Relaxed structures: Im-3m Na(110) on Pm-3n Nb3Te(110)

6 cells of Na(110) on 2 of Nb3Te(110), with [1-1-1] along [1-10]; the film is strained by +2.5% and +2.5% in the plane and −1.9% along its normal. The learned potential PET-MAD placed the film on the substrate, for up to three pairs of terminations. DFT then relaxed up to 6 Å on each side of the interface, with the rest of the substrate held and the rest of the film rigid, and the same atoms of each slab alone.

The interface (24 Na, 48 Nb and 16 Te atoms), relaxed in r2SCAN+rVV10:
88
Lattice="0 7.4296 0 -10.5071 0 0 0 0 38.4" pbc="T T F"
Te -10.506 0.013 7.08
Te -5.252 0.013 7.08
Te -7.885 3.704 7.084
Te -2.631 3.704 7.084
Nb -5.258 4.557 8.055
Nb -0.004 4.557 8.055
Nb -7.877 6.591 8.056
Nb -2.624 6.591 8.056
Nb -9.193 1.859 8.999
Nb -6.564 1.857 8.997
Nb -3.939 1.859 8.999
Nb -1.311 1.857 8.997
Nb -7.879 4.691 9.838
Nb -2.626 4.691 9.838
Nb -5.254 6.457 9.835
Nb -0.001 6.457 9.835
Te -7.88 0.001 10.801
Te -2.627 0.001 10.801
Te -5.253 3.717 10.801
Te 0.001 3.717 10.801
Nb -5.254 0.93 11.7
Nb 0 0.93 11.7
Nb -7.88 2.784 11.699
Nb -2.626 2.784 11.699
Nb -9.194 5.572 12.64
Nb -6.567 5.572 12.64
Nb -3.94 5.572 12.64
Nb -1.313 5.572 12.64
Nb -7.88 0.929 13.569
Nb -2.627 0.929 13.569
Nb -5.253 2.786 13.569
Nb 0 2.786 13.569
Te -5.253 0 14.497
Te 0 0 14.497
Te -7.88 3.715 14.497
Te -2.627 3.715 14.497
Nb -5.253 4.644 15.426
Nb 0 4.644 15.426
Nb -7.88 6.501 15.426
Nb -2.627 6.501 15.426
Nb -9.189 1.854 16.347
Nb -3.947 1.861 16.347
Nb -1.314 1.857 16.341
Nb -6.567 1.857 16.354
Nb -7.875 4.613 17.321
Nb -2.62 4.637 17.304
Nb -5.262 6.532 17.321
Nb -0.008 6.505 17.304
Te -7.874 0.002 18.181
Te -2.64 0.029 18.169
Te -10.496 3.683 18.17
Te -5.263 3.713 18.18
Nb -0.011 0.963 19.227
Nb -2.62 2.747 19.227
Nb -5.269 0.995 19.29
Nb -7.868 2.719 19.287
Nb -1.316 5.569 19.899
Nb -9.205 5.524 19.962
Nb -6.567 5.575 19.99
Nb -3.932 5.618 19.962
Nb -8.285 0.688 20.89
Nb -2.698 0.881 20.89
Nb -10.44 2.826 20.892
Nb -4.854 3.028 20.887
Na -5.492 0.555 22.611
Na -7.655 3.217 22.561
Na -2.083 3.98 22.676
Na -0.574 7.105 22.68
Na -4.861 5.2 23.196
Na -8.259 5.976 23.213
Na -9.796 1.683 24.856
Na -3.217 1.929 24.901
Na -6.443 3.569 25.784
Na -10.118 5.02 25.81
Na -2.974 5.981 25.83
Na -6.612 7.381 25.848
Na -4.773 1.133 28.523
Na -8.276 2.372 28.523
Na -1.271 3.61 28.523
Na -4.773 4.848 28.523
Na -8.276 6.086 28.523
Na -1.271 7.325 28.523
Na -10.027 1.137 31.421
Na -3.022 2.376 31.421
Na -6.524 3.614 31.421
Na -10.027 4.852 31.421
Na -3.022 6.091 31.421
Na -6.524 7.329 31.421

The strained slab of Im-3m Na(110) alone (24 Na atoms), relaxed in r2SCAN+rVV10:
24
Lattice="0 7.4296 0 -10.5071 0 0 0 0 22.4" pbc="T T F"
Na -4.779 1.117 6.926
Na -8.283 2.351 6.937
Na -1.281 3.581 6.926
Na -4.775 4.832 6.94
Na -8.282 6.066 6.932
Na -1.283 7.297 6.928
Na -10.04 1.107 9.694
Na -3.035 2.358 9.693
Na -6.535 3.596 9.698
Na -10.037 4.822 9.691
Na -3.026 6.073 9.701
Na -6.531 7.311 9.692
Na -4.781 1.112 12.634
Na -8.283 2.35 12.634
Na -1.279 3.588 12.634
Na -4.781 4.827 12.634
Na -8.283 6.065 12.634
Na -1.279 7.303 12.634
Na -10.034 1.116 15.533
Na -3.03 2.354 15.533
Na -6.532 3.592 15.533
Na -10.034 4.831 15.533
Na -3.03 6.069 15.533
Na -6.532 7.307 15.533

The interface (24 Na, 48 Nb and 16 Te atoms), relaxed in r2SCAN+rVV10:
88
Lattice="0 7.4296 0 -10.5071 0 0 0 0 38.4" pbc="T T F"
Te -5.255 0.01 6.546
Te -0.001 0.01 6.546
Nb -5.253 4.583 7.634
Nb 0 4.583 7.634
Nb -7.882 6.71 7.557
Nb -2.628 6.71 7.557
Nb -9.195 1.864 8.523
Nb -6.562 1.865 8.522
Nb -3.941 1.864 8.523
Nb -1.308 1.865 8.522
Nb -7.88 4.687 9.221
Nb -2.627 4.687 9.221
Nb -5.255 6.452 9.313
Nb -0.001 6.452 9.313
Te -10.506 3.719 10.327
Te -5.252 3.719 10.327
Te -7.88 7.42 10.314
Te -2.627 7.42 10.314
Nb -5.253 0.928 11.199
Nb 0 0.928 11.199
Nb -7.879 2.799 11.179
Nb -2.626 2.799 11.179
Nb -9.194 5.572 12.136
Nb -6.567 5.572 12.136
Nb -3.94 5.572 12.136
Nb -1.313 5.572 12.136
Nb -7.88 0.929 13.065
Nb -2.627 0.929 13.065
Nb -5.253 2.786 13.065
Nb 0 2.786 13.065
Te -5.253 0 13.993
Te 0 0 13.993
Te -7.88 3.715 13.993
Te -2.627 3.715 13.993
Nb -5.253 4.644 14.922
Nb 0 4.644 14.922
Nb -7.88 6.501 14.922
Nb -2.627 6.501 14.922
Nb -9.192 1.849 15.856
Nb -6.571 1.848 15.853
Nb -3.94 1.852 15.853
Nb -1.315 1.851 15.852
Nb -7.881 4.625 16.797
Nb -2.627 4.627 16.794
Nb -10.505 6.506 16.832
Nb -5.257 6.505 16.827
Te -2.624 0.001 17.68
Te -10.506 3.695 17.676
Te -5.26 3.683 17.679
Te -7.881 7.422 17.693
Nb -2.623 2.737 18.647
Nb -7.886 2.735 18.652
Nb -5.257 0.967 18.781
Nb 0 0.954 18.785
Nb -3.931 5.562 19.44
Nb -9.182 5.572 19.496
Nb -6.571 5.564 19.49
Nb -1.323 5.574 19.473
Nb -7.845 0.862 20.387
Nb -2.708 0.87 20.37
Nb -5.249 2.97 20.437
Nb -0.014 2.956 20.41
Te -7.917 3.665 21.416
Te -2.614 3.715 21.408
Na -0.112 0.045 22.229
Na -4.264 6.163 22.582
Na -7.532 6.188 23.07
Na -0.06 4.04 23.47
Na -6.552 1.992 23.558
Na -3.069 1.728 23.703
Na -8.964 1.087 25.893
Na -1.722 6.388 25.915
Na -5.027 3.992 26.104
Na -5.263 0.151 26.241
Na -8.575 4.894 26.296
Na -1.591 2.703 26.512
Na -10.416 0.132 29.104
Na -3.411 1.37 29.104
Na -6.914 2.608 29.104
Na -10.416 3.846 29.104
Na -3.411 5.085 29.104
Na -6.914 6.323 29.104
Na -5.162 0.136 32.002
Na -8.665 1.374 32.002
Na -1.66 2.612 32.002
Na -5.162 3.85 32.002
Na -8.665 5.089 32.002
Na -1.66 6.327 32.002

The interface (24 Na, 48 Nb and 16 Te atoms), relaxed in r2SCAN+rVV10:
88
Lattice="0 7.4296 0 -10.5071 0 0 0 0 38.4" pbc="T T F"
Nb -5.258 4.511 6.883
Nb -0.005 4.511 6.883
Nb -7.886 6.644 6.885
Nb -2.632 6.644 6.885
Nb -9.194 1.853 7.804
Nb -6.57 1.863 7.804
Nb -3.941 1.853 7.804
Nb -1.316 1.863 7.804
Nb -7.88 4.706 8.466
Nb -2.627 4.706 8.466
Nb -5.253 6.444 8.464
Nb 0 6.444 8.464
Te -10.504 3.721 9.589
Te -5.251 3.721 9.589
Te -7.878 7.426 9.591
Te -2.624 7.426 9.591
Nb -10.505 0.912 10.426
Nb -5.252 0.912 10.426
Nb -7.878 2.804 10.426
Nb -2.625 2.804 10.426
Nb -9.193 5.573 11.386
Nb -6.566 5.572 11.384
Nb -3.939 5.573 11.386
Nb -1.312 5.572 11.384
Nb -7.88 0.929 12.306
Nb -2.627 0.929 12.306
Nb -5.253 2.786 12.306
Nb 0 2.786 12.306
Te -5.253 0 13.235
Te 0 0 13.235
Te -7.88 3.715 13.235
Te -2.627 3.715 13.235
Nb -5.253 4.644 14.163
Nb 0 4.644 14.163
Nb -7.88 6.501 14.163
Nb -2.627 6.501 14.163
Nb -9.194 1.857 15.092
Nb -6.567 1.857 15.092
Nb -3.94 1.857 15.092
Nb -1.313 1.857 15.092
Nb -7.881 4.645 16.025
Nb -2.626 4.645 16.019
Nb -5.255 6.501 16.02
Nb 0.001 6.497 16.024
Te -2.625 0.008 16.942
Te -5.257 3.708 16.943
Te -7.882 0.013 16.956
Te -10.504 3.703 16.954
Nb -10.504 0.966 17.914
Nb -5.256 0.974 17.897
Nb -7.883 2.747 17.924
Nb -2.625 2.741 17.893
Nb -9.193 5.573 18.743
Nb -6.57 5.574 18.733
Nb -3.942 5.573 18.717
Nb -1.311 5.572 18.728
Nb -2.624 0.874 19.642
Nb -5.262 2.843 19.644
Nb -7.881 0.892 19.691
Nb -10.505 2.817 19.68
Te -5.23 0.007 20.682
Te -7.881 3.736 20.729
Te -2.638 3.723 20.666
Te -0.02 7.41 20.71
Na -0.161 4.843 22.409
Na -7.431 6.258 22.518
Na -3.693 5.704 22.749
Na -2.275 1.608 23.008
Na -9.293 1.774 22.999
Na -5.871 2.325 22.995
Na -0.737 6.546 25.606
Na -7.809 4.664 25.662
Na -4.286 0.12 25.785
Na -4.212 3.818 25.827
Na -7.716 0.962 25.916
Na -0.712 2.843 25.874
Na -9.491 0.05 28.7
Na -2.486 1.288 28.7
Na -5.988 2.526 28.7
Na -9.491 3.764 28.7
Na -2.486 5.003 28.7
Na -5.988 6.241 28.7
Na -4.237 0.054 31.598
Na -7.739 1.292 31.598
Na -0.735 2.53 31.598
Na -4.237 3.769 31.598
Na -7.739 5.007 31.598
Na -0.735 6.245 31.598

The slab of Pm-3n Nb3Te(110) alone (48 Nb and 16 Te atoms), relaxed in r2SCAN+rVV10:
64
Lattice="0 7.4296 0 -10.5071 0 0 0 0 26.88" pbc="T T F"
Nb -5.258 4.511 6.558
Nb -0.005 4.511 6.558
Nb -7.886 6.644 6.56
Nb -2.632 6.644 6.56
Nb -9.194 1.853 7.479
Nb -6.57 1.863 7.479
Nb -3.941 1.853 7.479
Nb -1.316 1.863 7.479
Nb -7.88 4.706 8.141
Nb -2.627 4.706 8.141
Nb -5.253 6.444 8.139
Nb 0 6.444 8.139
Te -10.504 3.721 9.264
Te -5.251 3.721 9.264
Te -7.878 7.426 9.266
Te -2.624 7.426 9.266
Nb -10.505 0.912 10.101
Nb -5.252 0.912 10.101
Nb -7.878 2.804 10.101
Nb -2.625 2.804 10.101
Nb -9.193 5.573 11.061
Nb -6.566 5.572 11.059
Nb -3.939 5.573 11.061
Nb -1.312 5.572 11.059
Nb -7.88 0.929 11.981
Nb -2.627 0.929 11.981
Nb -5.253 2.786 11.981
Nb 0 2.786 11.981
Te -5.253 0 12.91
Te 0 0 12.91
Te -7.88 3.715 12.91
Te -2.627 3.715 12.91
Nb -5.253 4.644 13.838
Nb 0 4.644 13.838
Nb -7.88 6.501 13.838
Nb -2.627 6.501 13.838
Nb -9.194 1.857 14.767
Nb -6.567 1.857 14.767
Nb -3.94 1.857 14.767
Nb -1.313 1.857 14.767
Nb -7.88 4.638 15.699
Nb -2.627 4.638 15.699
Nb -5.254 6.507 15.698
Nb 0 6.507 15.698
Te -5.253 3.717 16.618
Te 0 3.717 16.618
Te -7.881 7.427 16.618
Te -2.627 7.427 16.618
Nb -5.254 0.981 17.58
Nb 0 0.981 17.58
Nb -7.88 2.733 17.58
Nb -2.627 2.733 17.58
Nb -9.194 5.572 18.417
Nb -6.567 5.572 18.417
Nb -3.941 5.572 18.417
Nb -1.314 5.572 18.417
Nb -7.88 0.834 19.359
Nb -2.627 0.834 19.359
Nb -5.254 2.88 19.359
Nb 0 2.88 19.359
Te -7.881 3.73 20.327
Te -2.627 3.73 20.327
Te -5.254 7.414 20.326
Te 0 7.414 20.326
